Relaxed structures: P-3m1 Sc2C(0001) on P63/mmc Ti3AlC2(0001)

7 cells of Sc2C(0001) on 9 of Ti3AlC2(0001), with [1-540] along [11-20]; the film is strained by +4.7% and +4.7% in the plane and −1.3% along its normal. The learned potential PET-MAD placed the film on the substrate, for up to three pairs of terminations. DFT then relaxed up to 6 Å on each side of the interface, with the rest of the substrate held and the rest of the film rigid, and the same atoms of each slab alone.

The interface (18 Al, 57 C, 42 Sc and 54 Ti atoms), relaxed in r2SCAN+rVV10:
171
Lattice="9.2008 0 0 -4.6004 7.9681 0 0 0 46.08" pbc="T T F"
Al -1.53 2.654 6.868
Al 1.537 2.654 6.868
Al 4.604 2.654 6.868
Al -3.063 5.311 6.868
Al 0.004 5.311 6.868
Al 3.071 5.311 6.868
Al -4.597 7.967 6.868
Al -1.53 7.967 6.868
Al 1.537 7.967 6.868
Ti -0.001 1.77 9.107
Ti 3.066 1.77 9.107
Ti 6.133 1.77 9.107
Ti -1.535 4.426 9.107
Ti 1.532 4.426 9.107
Ti 4.599 4.426 9.107
Ti -3.068 7.082 9.107
Ti -0.001 7.082 9.107
Ti 3.066 7.082 9.107
C 1.533 0.884 10.196
C 4.599 0.884 10.196
C 7.667 0.884 10.196
C -0.001 3.54 10.196
C 3.066 3.54 10.196
C 6.133 3.54 10.196
C -1.534 6.196 10.196
C 1.533 6.196 10.196
C 4.599 6.196 10.196
Ti 3.065 0 11.476
Ti 6.132 0 11.476
Ti 9.199 0 11.476
Ti 1.532 2.656 11.476
Ti 4.599 2.656 11.476
Ti 7.666 2.656 11.476
Ti -0.002 5.312 11.476
Ti 3.065 5.312 11.476
Ti 6.132 5.312 11.476
C 0 1.771 12.765
C 3.067 1.771 12.765
C 6.134 1.771 12.765
C -1.534 4.427 12.765
C 1.533 4.427 12.765
C 4.6 4.427 12.765
C -3.067 7.083 12.765
C 0 7.083 12.765
C 3.067 7.083 12.765
Ti 1.534 0.885 13.843
Ti 4.6 0.885 13.843
Ti 7.667 0.885 13.843
Ti 0 3.541 13.843
Ti 3.067 3.541 13.843
Ti 6.134 3.541 13.843
Ti -1.534 6.197 13.843
Ti 1.533 6.197 13.843
Ti 4.6 6.197 13.843
Al 0 0 16.124
Al 3.067 0 16.124
Al 6.134 0 16.124
Al -1.534 2.656 16.124
Al 1.534 2.656 16.124
Al 4.6 2.656 16.124
Al -3.067 5.312 16.124
Al 0 5.312 16.124
Al 3.067 5.312 16.124
Ti 1.534 0.885 18.404
Ti 4.6 0.885 18.404
Ti 7.667 0.885 18.404
Ti 0 3.541 18.404
Ti 3.067 3.541 18.404
Ti 6.134 3.541 18.404
Ti -1.534 6.197 18.404
Ti 1.533 6.197 18.404
Ti 4.6 6.197 18.404
C -0.001 1.771 19.478
C 3.067 1.77 19.479
C 6.134 1.771 19.479
C -1.535 4.428 19.483
C 1.533 4.428 19.478
C 4.601 4.426 19.481
C -3.068 7.082 19.483
C -0.001 7.083 19.479
C 3.066 7.082 19.479
Ti 6.133 0 20.762
Ti -1.537 2.661 20.764
Ti 1.531 2.656 20.752
Ti 4.605 2.655 20.761
Ti -3.067 5.313 20.774
Ti -0.003 5.317 20.763
Ti 3.071 5.313 20.76
Ti -1.538 7.963 20.763
Ti 4.596 7.965 20.763
C 1.52 0.885 22.062
C 4.598 0.883 22.062
C 7.663 0.886 22.062
C 3.072 3.534 22.057
C 6.142 3.538 22.083
C 0.004 3.552 22.063
C -1.538 6.206 22.088
C 1.536 6.202 22.061
C 4.595 6.19 22.082
Ti -0.02 1.794 23.102
Ti 3.049 1.754 23.097
Ti 6.125 1.754 23.129
Ti -1.519 4.44 23.139
Ti 1.557 4.433 23.097
Ti 4.601 4.402 23.128
Ti -3.094 7.096 23.139
Ti 0.014 7.087 23.129
Ti 3.062 7.091 23.127
Sc 0.26 1.028 26.031
Sc 3.536 2.165 26.036
Sc 6.811 3.292 26.015
Sc 0.911 4.427 26.034
Sc 4.193 5.589 26.02
Sc -1.708 6.707 26.018
Sc 1.57 7.848 26.011
C 4.201 0.247 27.242
C 7.472 1.401 27.245
C 4.848 3.676 27.233
C -1.06 4.808 27.227
C 2.237 5.96 27.247
C -3.682 7.1 27.229
C 1.567 2.54 27.277
Sc 2.228 0.639 28.417
Sc 5.514 1.774 28.411
Sc -0.408 2.922 28.418
Sc 2.889 4.062 28.42
Sc 6.17 5.195 28.406
Sc 0.26 6.336 28.409
Sc 3.538 7.476 28.41
Sc 0.236 1.02 31.655
Sc 3.522 2.158 31.655
Sc 6.808 3.296 31.655
Sc 0.893 4.434 31.655
Sc 4.179 5.573 31.655
Sc -1.735 6.711 31.655
Sc 1.551 7.849 31.655
C 4.178 0.261 32.855
C 7.464 1.399 32.855
C 1.549 2.538 32.855
C 4.835 3.676 32.855
C -1.079 4.814 32.855
C 2.207 5.953 32.855
C -3.708 7.091 32.855
Sc 2.206 0.643 34.05
Sc 5.492 1.781 34.05
Sc -0.423 2.92 34.05
Sc 2.863 4.058 34.05
Sc 6.149 5.196 34.05
Sc 0.234 6.334 34.05
Sc 3.52 7.473 34.05
Sc 0.251 1.005 37.061
Sc 3.538 2.143 37.061
Sc 6.824 3.281 37.061
Sc 0.909 4.42 37.061
Sc 4.195 5.558 37.061
Sc -1.72 6.696 37.061
Sc 1.566 7.835 37.061
C 4.189 0.245 38.304
C 7.475 1.383 38.304
C 1.561 2.522 38.304
C 4.847 3.66 38.304
C -1.068 4.798 38.304
C 2.218 5.936 38.304
C -3.697 7.075 38.304
Sc 2.22 0.626 39.395
Sc 5.506 1.764 39.395
Sc -0.409 2.902 39.395
Sc 2.877 4.041 39.395
Sc 6.163 5.179 39.395
Sc 0.248 6.317 39.395
Sc 3.534 7.455 39.395

The strained slab of P-3m1 Sc2C(0001) alone (21 C and 42 Sc atoms), relaxed in r2SCAN+rVV10:
63
Lattice="9.2008 0 0 -4.6004 7.9681 0 0 0 26.88" pbc="T T F"
Sc 0.233 1.03 6.854
Sc 3.519 2.168 6.854
Sc 6.805 3.306 6.854
Sc 0.89 4.445 6.854
Sc 4.176 5.583 6.854
Sc -1.739 6.721 6.854
Sc 1.547 7.859 6.854
C 4.181 0.269 7.84
C 7.467 1.407 7.84
C 1.552 2.545 7.84
C 4.838 3.684 7.84
C -1.077 4.822 7.84
C 2.209 5.96 7.84
C -3.706 7.098 7.84
Sc 2.204 0.646 9.172
Sc 5.49 1.785 9.172
Sc -0.425 2.923 9.172
Sc 2.861 4.061 9.172
Sc 6.147 5.199 9.172
Sc 0.232 6.338 9.172
Sc 3.518 7.476 9.172
Sc 0.217 1.038 12.259
Sc 3.502 2.176 12.259
Sc 6.788 3.315 12.259
Sc 0.874 4.453 12.259
Sc 4.16 5.591 12.259
Sc -1.755 6.729 12.259
Sc 1.531 7.868 12.259
C 4.159 0.28 13.458
C 7.444 1.418 13.458
C 1.53 2.556 13.458
C 4.816 3.694 13.458
C -1.099 4.833 13.458
C 2.187 5.971 13.458
C -3.728 7.109 13.458
Sc 2.186 0.661 14.654
Sc 5.472 1.8 14.654
Sc -0.443 2.938 14.654
Sc 2.843 4.076 14.654
Sc 6.129 5.214 14.654
Sc 0.214 6.353 14.654
Sc 3.5 7.491 14.654
Sc 0.232 1.023 17.665
Sc 3.518 2.161 17.665
Sc 6.804 3.3 17.665
Sc 0.889 4.438 17.665
Sc 4.175 5.576 17.665
Sc -1.74 6.715 17.665
Sc 1.546 7.853 17.665
C 4.17 0.263 18.908
C 7.456 1.402 18.908
C 1.541 2.54 18.908
C 4.827 3.678 18.908
C -1.088 4.817 18.908
C 2.198 5.955 18.908
C -3.717 7.093 18.908
Sc 2.2 0.644 19.999
Sc 5.486 1.782 19.999
Sc -0.429 2.921 19.999
Sc 2.857 4.059 19.999
Sc 6.143 5.197 19.999
Sc 0.228 6.336 19.999
Sc 3.514 7.474 19.999

The interface (18 Al, 57 C, 42 Sc and 54 Ti atoms), relaxed in r2SCAN+rVV10:
171
Lattice="9.2008 0 0 -4.6004 7.9681 0 0 0 46.08" pbc="T T F"
Ti 1.532 0.886 7.029
Ti 4.599 0.886 7.029
Ti 7.666 0.886 7.029
Ti -0.001 3.542 7.029
Ti 3.066 3.542 7.029
Ti 6.133 3.542 7.029
Ti -1.535 6.198 7.029
Ti 1.532 6.198 7.029
Ti 4.599 6.198 7.029
C 0 1.771 8.068
C 3.067 1.771 8.068
C 6.134 1.771 8.068
C -1.534 4.427 8.068
C 1.533 4.427 8.068
C 4.6 4.427 8.068
C -3.067 7.083 8.068
C 0 7.083 8.068
C 3.067 7.083 8.068
Ti 3.065 0.001 9.387
Ti 6.132 0.001 9.387
Ti 9.199 0.001 9.387
Ti 1.532 2.657 9.387
Ti 4.599 2.657 9.387
Ti 7.666 2.657 9.387
Ti -0.002 5.313 9.387
Ti 3.065 5.313 9.387
Ti 6.132 5.313 9.387
C 1.535 0.886 10.664
C 4.601 0.886 10.664
C 7.668 0.886 10.664
C 0.001 3.542 10.664
C 3.068 3.542 10.664
C 6.135 3.542 10.664
C -1.533 6.198 10.664
C 1.534 6.198 10.664
C 4.601 6.198 10.664
Ti 0 1.771 11.737
Ti 3.067 1.771 11.737
Ti 6.134 1.771 11.737
Ti -1.534 4.427 11.737
Ti 1.533 4.427 11.737
Ti 4.6 4.427 11.737
Ti -3.067 7.083 11.737
Ti 0 7.083 11.737
Ti 3.067 7.083 11.737
Al 0 0 14.017
Al 3.067 0 14.017
Al 6.134 0 14.017
Al -1.534 2.656 14.017
Al 1.534 2.656 14.017
Al 4.6 2.656 14.017
Al -3.067 5.312 14.017
Al 0 5.312 14.017
Al 3.067 5.312 14.017
Ti 0 1.771 16.298
Ti 3.067 1.771 16.298
Ti 6.134 1.771 16.298
Ti -1.534 4.427 16.298
Ti 1.533 4.427 16.298
Ti 4.6 4.427 16.298
Ti -3.067 7.083 16.298
Ti 0 7.083 16.298
Ti 3.067 7.083 16.298
C 1.534 0.885 17.376
C 4.6 0.885 17.376
C 7.667 0.885 17.376
C 0 3.541 17.376
C 3.067 3.541 17.376
C 6.134 3.541 17.376
C -1.534 6.197 17.376
C 1.533 6.197 17.376
C 4.6 6.197 17.376
Ti 3.061 0.006 18.668
Ti 1.542 2.657 18.658
Ti 4.612 2.661 18.67
Ti 7.665 2.651 18.659
Ti -3.064 5.318 18.67
Ti -0.003 5.317 18.658
Ti 3.074 5.304 18.669
Ti 1.533 7.959 18.669
Ti 4.592 7.965 18.669
C -0.028 1.761 19.941
C 1.559 4.403 19.944
C -1.522 4.458 19.942
C -0.006 7.079 19.949
C 3.07 1.779 19.95
C 6.144 1.765 19.953
C 4.625 4.418 19.974
C -3.069 7.106 19.966
C 3.051 7.066 19.967
Ti 1.494 0.933 21.026
Ti 4.601 0.885 21.005
Ti 0.002 3.539 20.971
Ti 6.203 3.555 21.035
Ti 1.514 6.138 21.026
Ti 4.601 6.199 21.026
Ti 7.638 0.855 21.053
Ti 3.109 3.525 21.061
Ti -1.539 6.241 21.056
Al -1.06 2.353 23.333
Al 1.539 3.231 23.333
Al -0.524 5.031 23.323
Al 2.953 0.974 23.366
Al 5.483 2.279 23.385
Al 5.909 5.194 23.361
Al 3.066 5.591 23.361
Al 0.722 7.392 23.366
Al -4.362 7.841 23.353
Sc -1.337 7.23 25.744
Sc 6.631 0.559 25.755
Sc 0.695 1.616 25.79
Sc 3.828 2.842 25.753
Sc -2.055 3.888 25.788
Sc 1.301 5.128 25.788
Sc 4.58 6.204 25.881
C 4.578 0.888 27.023
C 7.891 2.028 27.027
C 1.939 3.191 27.027
C -0.689 5.42 27.025
C 5.201 4.296 27.063
C 2.615 6.619 27.062
C -3.286 7.695 27.064
Sc 2.647 1.25 28.137
Sc 5.856 2.381 28.138
Sc 0.63 6.998 28.137
Sc 8.539 0.142 28.191
Sc -0.023 3.545 28.163
Sc 3.248 4.692 28.19
Sc -2.645 5.8 28.188
Sc 6.527 0.494 31.422
Sc 0.612 1.632 31.422
Sc 3.898 2.77 31.422
Sc -2.017 3.909 31.422
Sc 1.269 5.047 31.422
Sc 4.555 6.185 31.422
Sc -1.36 7.323 31.422
C 4.554 0.874 32.621
C 7.84 2.012 32.621
C 1.925 3.15 32.621
C 5.211 4.288 32.621
C -0.704 5.427 32.621
C 2.582 6.565 32.621
C -3.333 7.703 32.621
Sc 8.496 0.117 33.817
Sc 2.581 1.255 33.817
Sc 5.867 2.394 33.817
Sc -0.048 3.532 33.817
Sc 3.238 4.67 33.817
Sc -2.676 5.809 33.817
Sc 0.61 6.947 33.817
Sc 6.542 0.479 36.828
Sc 0.627 1.617 36.828
Sc 3.913 2.755 36.828
Sc -2.002 3.894 36.828
Sc 1.284 5.032 36.828
Sc 4.57 6.17 36.828
Sc -1.345 7.309 36.828
C 4.565 0.857 38.071
C 7.851 1.996 38.071
C 1.936 3.134 38.071
C 5.222 4.272 38.071
C -0.693 5.411 38.071
C 2.593 6.549 38.071
C -3.322 7.687 38.071
Sc 8.51 0.1 39.162
Sc 2.595 1.238 39.162
Sc 5.881 2.376 39.162
Sc -0.034 3.515 39.162
Sc 3.252 4.653 39.162
Sc -2.662 5.791 39.162
Sc 0.624 6.93 39.162
